Relaxed structures: F-43m GaP(100) on P4/nmm TmOI(001)

2 cells of GaP(100) on 2 of TmOI(001), with [001] along [110]; the film is strained by +0.3% and +0.3% in the plane and −0.2% along its normal. The learned potential PET-MAD placed the film on the substrate, for up to three pairs of terminations. DFT then relaxed up to 6 Å on each side of the interface, with the rest of the substrate held and the rest of the film rigid, and the same atoms of each slab alone.

The interface (14 Ga, 8 I, 8 O, 14 P and 8 Tm atoms), relaxed in r2SCAN+rVV10:
52
Lattice="3.8527 3.8527 0 -3.8527 3.8527 0 0 0 48" pbc="T T F"
I -1.927 3.851 6.509
I 1.925 3.851 6.509
Tm 0.001 1.924 8.429
Tm 0.001 5.777 8.429
O -3.851 3.851 9.544
O 0.001 3.851 9.544
O -1.926 5.778 9.544
O 1.927 5.778 9.544
Tm -1.926 3.853 10.656
Tm 1.926 3.853 10.656
I 0 1.926 12.549
I 0 5.779 12.549
I -1.926 3.853 15.786
I 1.926 3.853 15.786
Tm 0.004 1.925 17.682
Tm -0.002 5.778 17.682
O -1.925 1.925 18.735
O -3.852 3.852 18.741
O 0.001 3.852 18.741
O -1.926 5.778 18.748
Tm -1.926 3.846 19.8
Tm 1.927 3.858 19.799
I 0.001 1.923 21.687
I 0.003 5.776 21.687
Ga 1.93 5.773 24.606
P 1.93 3.596 24.867
P -1.923 4.096 24.867
Ga 0.004 3.845 26.307
Ga 0.004 7.698 26.307
P 0.003 1.919 27.683
P 0.006 5.772 27.683
Ga -1.922 5.771 29.037
Ga 1.931 5.771 29.039
P -1.921 3.845 30.396
P 1.932 3.845 30.396
Ga 0.005 3.845 31.752
Ga 0.005 7.698 31.752
P 0.005 1.919 33.107
P 0.005 5.771 33.107
Ga -1.921 5.771 34.462
Ga 1.932 5.771 34.462
P -1.921 3.845 35.817
P 1.932 3.845 35.817
Ga -3.847 3.849 37.173
Ga 0.006 3.85 37.168
P 0.005 1.926 38.517
P 0.004 5.771 38.517
Ga -1.92 1.925 39.896
Ga -1.922 5.777 39.898
P -2.17 3.851 41.339
P 2.178 3.852 41.341
Ga 0.004 3.848 41.479

The strained slab of F-43m GaP(100) alone (14 Ga and 14 P atoms), relaxed in r2SCAN+rVV10:
28
Lattice="3.8527 3.8527 0 -3.8527 3.8527 0 0 0 30.24" pbc="T T F"
Ga 1.929 5.771 6.685
P 1.93 3.597 6.874
P -1.922 4.093 6.873
Ga 0.004 3.845 8.322
Ga 0.005 7.697 8.323
P 0.005 1.918 9.697
P 0.005 5.77 9.698
Ga -1.922 5.77 11.052
Ga 1.931 5.77 11.053
P -1.922 3.844 12.407
P 1.931 3.844 12.407
Ga 0.004 3.844 13.763
Ga 0.004 7.696 13.763
P 0.004 1.917 15.118
P 0.004 5.77 15.118
Ga -1.922 5.77 16.473
Ga 1.931 5.77 16.473
P -1.922 3.844 17.828
P 1.931 3.844 17.828
Ga -3.848 3.848 19.184
Ga 0.005 3.848 19.18
P 0.004 1.925 20.528
P 0.003 5.77 20.528
Ga -1.921 1.923 21.907
Ga -1.923 5.776 21.909
P -2.171 3.85 23.35
P 2.177 3.851 23.352
Ga 0.003 3.847 23.49

The interface (14 Ga, 8 I, 8 O, 14 P and 8 Tm atoms), relaxed in r2SCAN+rVV10:
52
Lattice="3.8527 3.8527 0 -3.8527 3.8527 0 0 0 51.2" pbc="T T F"
I -1.927 3.851 6.766
I 1.925 3.851 6.766
Tm 0.001 1.924 8.686
Tm 0.001 5.777 8.686
O -3.851 3.851 9.802
O 0.001 3.851 9.802
O -1.926 5.778 9.802
O 1.927 5.778 9.802
Tm -1.926 3.853 10.914
Tm 1.926 3.853 10.914
I 0 1.926 12.806
I 0 5.779 12.806
I -1.926 3.853 16.043
I 1.926 3.853 16.043
Tm -0.001 1.926 17.939
Tm -0.001 5.779 17.939
O 1.925 1.926 18.996
O -0.001 3.852 18.996
O 3.852 3.852 18.996
O 1.925 5.779 18.996
Tm -1.928 3.852 20.054
Tm 1.925 3.853 20.054
I -0.002 1.926 21.948
I -0.001 5.779 21.948
P 1.926 3.833 24.923
Ga 0.483 3.838 26.609
Ga 3.368 3.838 26.609
P -0.002 1.912 27.887
P -0.001 5.764 27.887
Ga -1.928 1.929 29.263
Ga -1.928 5.748 29.263
P -1.929 3.839 30.626
P 1.924 3.838 30.613
Ga -0.002 3.839 31.975
Ga -0.002 7.692 31.975
P -0.002 1.913 33.33
P -0.002 5.766 33.33
Ga -1.929 5.766 34.685
Ga 1.924 5.766 34.685
P -1.929 3.839 36.04
P 1.924 3.839 36.04
Ga -0.002 3.839 37.396
Ga -0.002 7.692 37.396
P -0.006 5.765 38.731
P -0.006 1.913 38.755
Ga -1.906 5.77 40.095
Ga 1.896 5.77 40.098
P -1.934 3.844 41.474
P 1.922 3.842 41.469
Ga -0.008 0.457 42.749
Ga -0.003 3.375 42.743
P -0.045 1.92 44.436

The strained slab of F-43m GaP(100) alone (14 Ga and 14 P atoms), relaxed in r2SCAN+rVV10:
28
Lattice="3.8527 3.8527 0 -3.8527 3.8527 0 0 0 33.6" pbc="T T F"
P 1.925 3.817 7.04
Ga 0.485 3.844 8.727
Ga 3.364 3.844 8.727
P -0.005 1.918 10.008
P 0 5.77 10.008
Ga -1.928 1.932 11.386
Ga -1.929 5.749 11.381
P -1.929 3.842 12.746
P 1.924 3.84 12.733
Ga -0.003 3.84 14.093
Ga -0.003 7.693 14.093
P -0.003 1.914 15.449
P -0.003 5.767 15.449
Ga -1.929 5.767 16.804
Ga 1.924 5.767 16.804
P -1.929 3.84 18.159
P 1.924 3.84 18.159
Ga -0.003 3.84 19.514
Ga -0.003 7.693 19.514
P -0.006 5.766 20.85
P -0.006 1.914 20.874
Ga -1.907 5.771 22.213
Ga 1.895 5.771 22.217
P -1.934 3.845 23.593
P 1.921 3.843 23.588
Ga -0.008 0.459 24.868
Ga -0.003 3.377 24.862
P -0.045 1.921 26.555
